Relaxed structures from a DFT study of the etch step CH3F(g) → CH3 (on 1 Si) + F (on 1 Si) (CH3F breaking its C-F bond) on bare 4H-SiC(11-20)

They can include metastable forms and reference structures, such as a clean host or a free molecule. Learned potentials proposed many of the starting structures, and made any amorphous part.

A slab (56 C and 56 Si atoms), relaxed in r2SCAN+rVV10 with the first 48 atoms held:
112
Lattice="10.6518 0 0 0 10.0683 0 0 0 25" pbc="T T F"
C 5.323 3.176 6
C 10.648 3.176 6
C 0.009 8.21 6
C 5.334 8.21 6
C 3.58 0.685 6.093
C 8.906 0.686 6.093
C 1.751 5.72 6.093
C 7.077 5.72 6.093
Si 0.177 4.915 6.233
Si 5.503 4.915 6.233
Si 5.154 9.95 6.233
Si 10.48 9.95 6.233
Si 3.742 2.418 6.278
Si 9.068 2.418 6.278
Si 1.589 7.452 6.278
Si 6.915 7.453 6.278
Si 2.654 0.008 7.533
Si 7.98 0.009 7.532
C 0.896 0.635 7.545
C 6.222 0.635 7.545
Si 0.884 2.519 7.497
Si 6.21 2.519 7.497
Si 2.677 5.043 7.533
Si 8.003 5.043 7.533
C 4.435 5.669 7.545
C 9.761 5.669 7.545
Si 4.447 7.553 7.497
Si 9.773 7.553 7.497
C 2.646 3.164 7.559
C 7.971 3.164 7.558
C 2.685 8.198 7.559
C 8.011 8.198 7.559
C 3.536 0.614 9.109
C 8.862 0.615 9.109
Si 3.553 2.506 9.117
Si 8.879 2.507 9.117
C 0.009 3.133 9.095
C 5.335 3.133 9.095
Si 0.018 5.021 9.114
Si 5.344 5.021 9.114
C 1.795 5.648 9.109
C 7.121 5.649 9.109
Si 1.778 7.54 9.117
Si 7.104 7.542 9.118
C 5.322 8.167 9.095
C 10.648 8.167 9.095
Si 5.313 10.055 9.114
Si 10.639 10.055 9.114
C 0.885 0.617 10.645
C 6.212 0.617 10.645
Si 0.883 2.512 10.645
Si 6.209 2.512 10.645
C 2.659 3.143 10.645
C 7.985 3.144 10.645
Si 2.668 5.03 10.645
Si 7.994 5.031 10.645
C 4.446 5.651 10.645
C 9.771 5.651 10.645
Si 4.449 7.546 10.645
Si 9.774 7.546 10.645
C 2.672 8.178 10.645
C 7.998 8.178 10.645
Si 2.663 10.064 10.645
Si 7.989 10.065 10.645
C 3.536 0.614 12.181
C 8.862 0.615 12.181
Si 3.553 2.507 12.173
Si 8.879 2.507 12.173
C 0.009 3.133 12.195
C 5.335 3.133 12.195
Si 0.018 5.021 12.176
Si 5.344 5.022 12.176
C 1.795 5.648 12.181
C 7.121 5.649 12.181
Si 1.778 7.541 12.173
Si 7.104 7.541 12.173
C 5.323 8.167 12.195
C 10.648 8.167 12.195
Si 5.313 10.056 12.176
Si 10.639 10.056 12.176
C 0.897 0.635 13.746
C 6.223 0.636 13.745
C 2.646 3.164 13.732
C 7.972 3.165 13.732
C 4.434 5.67 13.746
C 9.76 5.67 13.746
C 2.685 8.199 13.732
C 8.011 8.199 13.732
Si 2.655 0.009 13.758
Si 7.981 0.01 13.758
Si 0.884 2.519 13.794
Si 6.21 2.519 13.794
Si 2.676 5.044 13.758
Si 8.002 5.044 13.758
Si 4.447 7.553 13.794
Si 9.773 7.553 13.794
Si 3.742 2.419 15.013
Si 9.068 2.42 15.013
Si 1.589 7.453 15.013
Si 6.915 7.454 15.013
Si 0.177 4.916 15.057
Si 5.503 4.916 15.057
Si 5.155 9.951 15.057
Si 10.48 9.95 15.057
C 3.582 0.687 15.197
C 8.907 0.687 15.196
C 1.75 5.721 15.197
C 7.076 5.721 15.196
C 5.322 3.178 15.29
C 10.648 3.177 15.29
C 0.009 8.212 15.29
C 5.335 8.212 15.29

A slab (57 C, 1 F, 3 H and 56 Si atoms), relaxed in r2SCAN+rVV10 with the first 48 atoms held:
117
Lattice="10.6518 0 0 0 10.0683 0 0 0 25" pbc="T T F"
C 5.323 3.176 6
C 10.648 3.176 6
C 0.009 8.21 6
C 5.334 8.21 6
C 3.58 0.685 6.093
C 8.906 0.686 6.093
C 1.751 5.72 6.093
C 7.077 5.72 6.093
Si 0.177 4.915 6.233
Si 5.503 4.915 6.233
Si 5.154 9.95 6.233
Si 10.48 9.95 6.233
Si 3.742 2.418 6.278
Si 9.068 2.418 6.278
Si 1.589 7.452 6.278
Si 6.915 7.453 6.278
Si 2.654 0.008 7.533
Si 7.98 0.009 7.532
C 0.896 0.635 7.545
C 6.222 0.635 7.545
Si 0.884 2.519 7.497
Si 6.21 2.519 7.497
Si 2.677 5.043 7.533
Si 8.003 5.043 7.533
C 4.435 5.669 7.545
C 9.761 5.669 7.545
Si 4.447 7.553 7.497
Si 9.773 7.553 7.497
C 2.646 3.164 7.559
C 7.971 3.164 7.558
C 2.685 8.198 7.559
C 8.011 8.198 7.559
C 3.536 0.614 9.109
C 8.862 0.615 9.109
Si 3.553 2.506 9.117
Si 8.879 2.507 9.117
C 0.009 3.133 9.095
C 5.335 3.133 9.095
Si 0.018 5.021 9.114
Si 5.344 5.021 9.114
C 1.795 5.648 9.109
C 7.121 5.649 9.109
Si 1.778 7.54 9.117
Si 7.104 7.542 9.118
C 5.322 8.167 9.095
C 10.648 8.167 9.095
Si 5.313 10.055 9.114
Si 10.639 10.055 9.114
C 0.887 0.617 10.644
C 6.21 0.615 10.647
Si 0.884 2.512 10.644
Si 6.208 2.509 10.645
C 2.66 3.143 10.645
C 7.985 3.143 10.644
Si 2.669 5.03 10.645
Si 7.994 5.03 10.645
C 4.445 5.652 10.644
C 9.771 5.651 10.645
Si 4.449 7.548 10.646
Si 9.774 7.546 10.645
C 2.671 8.177 10.645
C 7.998 8.178 10.645
Si 2.665 10.064 10.647
Si 7.986 10.065 10.644
C 3.539 0.614 12.18
C 8.863 0.613 12.181
Si 3.554 2.505 12.173
Si 8.879 2.505 12.169
C 0.008 3.133 12.194
C 5.335 3.132 12.195
Si 0.019 5.021 12.173
Si 5.343 5.02 12.174
C 1.794 5.648 12.181
C 7.12 5.648 12.18
Si 1.779 7.541 12.173
Si 7.101 7.541 12.17
C 5.322 8.169 12.194
C 10.648 8.167 12.196
Si 5.318 10.059 12.19
Si 10.64 10.055 12.173
C 0.902 0.635 13.74
C 2.645 3.164 13.731
C 7.971 3.161 13.729
C 4.433 5.672 13.742
C 9.759 5.668 13.744
C 2.685 8.2 13.731
C 8.008 8.196 13.733
Si 2.666 0.013 13.762
Si 7.972 0.009 13.754
C 6.214 0.626 13.757
Si 0.887 2.518 13.789
Si 6.207 2.51 13.793
Si 2.678 5.042 13.757
Si 8.001 5.039 13.755
Si 4.45 7.558 13.795
Si 9.769 7.552 13.793
Si 3.732 2.41 15.018
Si 9.071 2.418 15.002
Si 5.498 4.912 15.048
Si 6.897 7.44 14.998
Si 1.59 7.455 15.008
Si 10.487 9.951 15.044
Si 0.177 4.915 15.05
C 3.586 0.678 15.197
C 8.91 0.684 15.201
C 1.748 5.722 15.198
C 7.076 5.71 15.199
Si 5.199 9.977 15.158
C 5.314 3.177 15.285
C 10.649 3.175 15.289
C 0.006 8.212 15.295
C 5.327 8.206 15.294
F 6.043 0.538 16.738
H 7.767 9.621 17.21
C 6.805 9.79 17.689
H 6.216 8.893 17.847
H 6.879 0.359 18.563

A slab (57 C, 1 F, 3 H and 56 Si atoms), relaxed in r2SCAN+rVV10 with the first 48 atoms held:
117
Lattice="10.6518 0 0 0 10.0683 0 0 0 25" pbc="T T F"
C 5.323 3.176 6
C 10.648 3.176 6
C 0.009 8.21 6
C 5.334 8.21 6
C 3.58 0.685 6.093
C 8.906 0.686 6.093
C 1.751 5.72 6.093
C 7.077 5.72 6.093
Si 0.177 4.915 6.233
Si 5.503 4.915 6.233
Si 5.154 9.95 6.233
Si 10.48 9.95 6.233
Si 3.742 2.418 6.278
Si 9.068 2.418 6.278
Si 1.589 7.452 6.278
Si 6.915 7.453 6.278
Si 2.654 0.008 7.533
Si 7.98 0.009 7.532
C 0.896 0.635 7.545
C 6.222 0.635 7.545
Si 0.884 2.519 7.497
Si 6.21 2.519 7.497
Si 2.677 5.043 7.533
Si 8.003 5.043 7.533
C 4.435 5.669 7.545
C 9.761 5.669 7.545
Si 4.447 7.553 7.497
Si 9.773 7.553 7.497
C 2.646 3.164 7.559
C 7.971 3.164 7.558
C 2.685 8.198 7.559
C 8.011 8.198 7.559
C 3.536 0.614 9.109
C 8.862 0.615 9.109
Si 3.553 2.506 9.117
Si 8.879 2.507 9.117
C 0.009 3.133 9.095
C 5.335 3.133 9.095
Si 0.018 5.021 9.114
Si 5.344 5.021 9.114
C 1.795 5.648 9.109
C 7.121 5.649 9.109
Si 1.778 7.54 9.117
Si 7.104 7.542 9.118
C 5.322 8.167 9.095
C 10.648 8.167 9.095
Si 5.313 10.055 9.114
Si 10.639 10.055 9.114
C 0.887 0.617 10.645
C 6.211 0.616 10.646
Si 0.883 2.511 10.644
Si 6.209 2.509 10.644
C 2.659 3.144 10.644
C 7.985 3.144 10.645
Si 2.669 5.031 10.644
Si 7.994 5.03 10.645
C 4.445 5.652 10.644
C 9.771 5.651 10.645
Si 4.449 7.548 10.645
Si 9.774 7.547 10.645
C 2.671 8.177 10.645
C 7.998 8.178 10.646
Si 2.665 10.064 10.647
Si 7.987 10.065 10.645
C 3.54 0.614 12.182
C 8.863 0.613 12.182
Si 3.554 2.504 12.169
Si 8.878 2.505 12.171
C 0.007 3.133 12.194
C 5.335 3.132 12.195
Si 0.017 5.022 12.174
Si 5.344 5.02 12.172
C 1.793 5.649 12.18
C 7.12 5.648 12.181
Si 1.778 7.543 12.173
Si 7.102 7.542 12.173
C 5.323 8.169 12.192
C 10.646 8.167 12.197
Si 5.319 10.059 12.188
Si 10.64 10.055 12.176
C 0.904 0.634 13.744
C 2.643 3.164 13.724
C 7.97 3.163 13.732
C 4.433 5.669 13.737
C 9.759 5.669 13.746
C 2.687 8.199 13.729
C 8.006 8.195 13.738
Si 2.667 0.012 13.765
Si 7.974 0.008 13.757
C 6.215 0.627 13.754
Si 0.885 2.517 13.789
Si 6.209 2.51 13.792
Si 2.678 5.043 13.754
Si 8 5.042 13.758
Si 4.451 7.556 13.79
Si 9.769 7.553 13.795
Si 3.729 2.413 15.003
Si 9.074 2.419 15.003
Si 5.499 4.919 15.046
Si 6.897 7.448 15.013
Si 1.593 7.453 15.006
Si 10.487 9.949 15.049
Si 0.179 4.917 15.052
Si 5.203 9.972 15.149
C 3.59 0.681 15.206
C 8.915 0.688 15.193
C 1.753 5.72 15.198
C 7.076 5.713 15.204
C 0.001 3.178 15.292
C 5.31 3.18 15.291
C 0.011 8.21 15.293
C 5.319 8.203 15.286
F 6.139 0.465 16.698
H 5.447 2.129 17.628
C 5.524 1.075 17.879
H 4.562 0.588 18
H 6.227 0.856 18.674

A slab (57 C, 1 F, 3 H and 56 Si atoms), relaxed in r2SCAN+rVV10 with the first 48 atoms held:
117
Lattice="10.6518 0 0 0 10.0683 0 0 0 25" pbc="T T F"
C 5.323 3.176 6
C 10.648 3.176 6
C 0.009 8.21 6
C 5.334 8.21 6
C 3.58 0.685 6.093
C 8.906 0.686 6.093
C 1.751 5.72 6.093
C 7.077 5.72 6.093
Si 0.177 4.915 6.233
Si 5.503 4.915 6.233
Si 5.154 9.95 6.233
Si 10.48 9.95 6.233
Si 3.742 2.418 6.278
Si 9.068 2.418 6.278
Si 1.589 7.452 6.278
Si 6.915 7.453 6.278
Si 2.654 0.008 7.533
Si 7.98 0.009 7.532
C 0.896 0.635 7.545
C 6.222 0.635 7.545
Si 0.884 2.519 7.497
Si 6.21 2.519 7.497
Si 2.677 5.043 7.533
Si 8.003 5.043 7.533
C 4.435 5.669 7.545
C 9.761 5.669 7.545
Si 4.447 7.553 7.497
Si 9.773 7.553 7.497
C 2.646 3.164 7.559
C 7.971 3.164 7.558
C 2.685 8.198 7.559
C 8.011 8.198 7.559
C 3.536 0.614 9.109
C 8.862 0.615 9.109
Si 3.553 2.506 9.117
Si 8.879 2.507 9.117
C 0.009 3.133 9.095
C 5.335 3.133 9.095
Si 0.018 5.021 9.114
Si 5.344 5.021 9.114
C 1.795 5.648 9.109
C 7.121 5.649 9.109
Si 1.778 7.54 9.117
Si 7.104 7.542 9.118
C 5.322 8.167 9.095
C 10.648 8.167 9.095
Si 5.313 10.055 9.114
Si 10.639 10.055 9.114
C 0.887 0.617 10.645
C 6.211 0.616 10.646
Si 0.883 2.511 10.644
Si 6.208 2.51 10.645
C 2.659 3.144 10.644
C 7.985 3.144 10.645
Si 2.669 5.03 10.645
Si 7.994 5.03 10.645
C 4.445 5.651 10.644
C 9.771 5.651 10.645
Si 4.449 7.548 10.646
Si 9.774 7.547 10.645
C 2.671 8.177 10.645
C 7.998 8.178 10.646
Si 2.665 10.064 10.647
Si 7.987 10.065 10.644
C 3.54 0.614 12.181
C 8.863 0.613 12.181
Si 3.554 2.505 12.17
Si 8.878 2.506 12.171
C 0.007 3.133 12.194
C 5.335 3.132 12.195
Si 0.017 5.021 12.174
Si 5.344 5.02 12.174
C 1.793 5.649 12.181
C 7.12 5.648 12.181
Si 1.777 7.542 12.172
Si 7.102 7.541 12.173
C 5.323 8.169 12.194
C 10.646 8.167 12.197
Si 5.319 10.059 12.187
Si 10.64 10.055 12.175
C 0.903 0.634 13.742
C 2.643 3.163 13.727
C 7.971 3.163 13.731
C 4.433 5.669 13.739
C 9.759 5.669 13.746
C 2.686 8.199 13.729
C 8.006 8.196 13.737
Si 2.665 0.012 13.763
Si 7.976 0.009 13.756
C 6.219 0.629 13.75
Si 0.885 2.517 13.789
Si 6.209 2.513 13.793
Si 2.678 5.042 13.755
Si 8 5.042 13.758
Si 4.449 7.554 13.791
Si 9.769 7.552 13.795
Si 3.733 2.412 15.006
Si 9.072 2.419 15.005
Si 5.498 4.914 15.048
Si 6.897 7.449 15.012
Si 1.591 7.454 15.005
Si 10.486 9.95 15.048
Si 0.178 4.916 15.052
Si 5.203 9.974 15.135
C 3.589 0.678 15.2
C 8.914 0.687 15.194
C 1.752 5.72 15.199
C 7.073 5.715 15.201
C 0 3.177 15.292
C 5.311 3.177 15.291
C 0.01 8.211 15.293
C 5.319 8.206 15.288
F 6.111 0.494 16.69
C 5.41 0.443 17.972
H 4.717 1.276 17.956
H 4.918 9.544 18.006
H 6.203 0.552 18.701
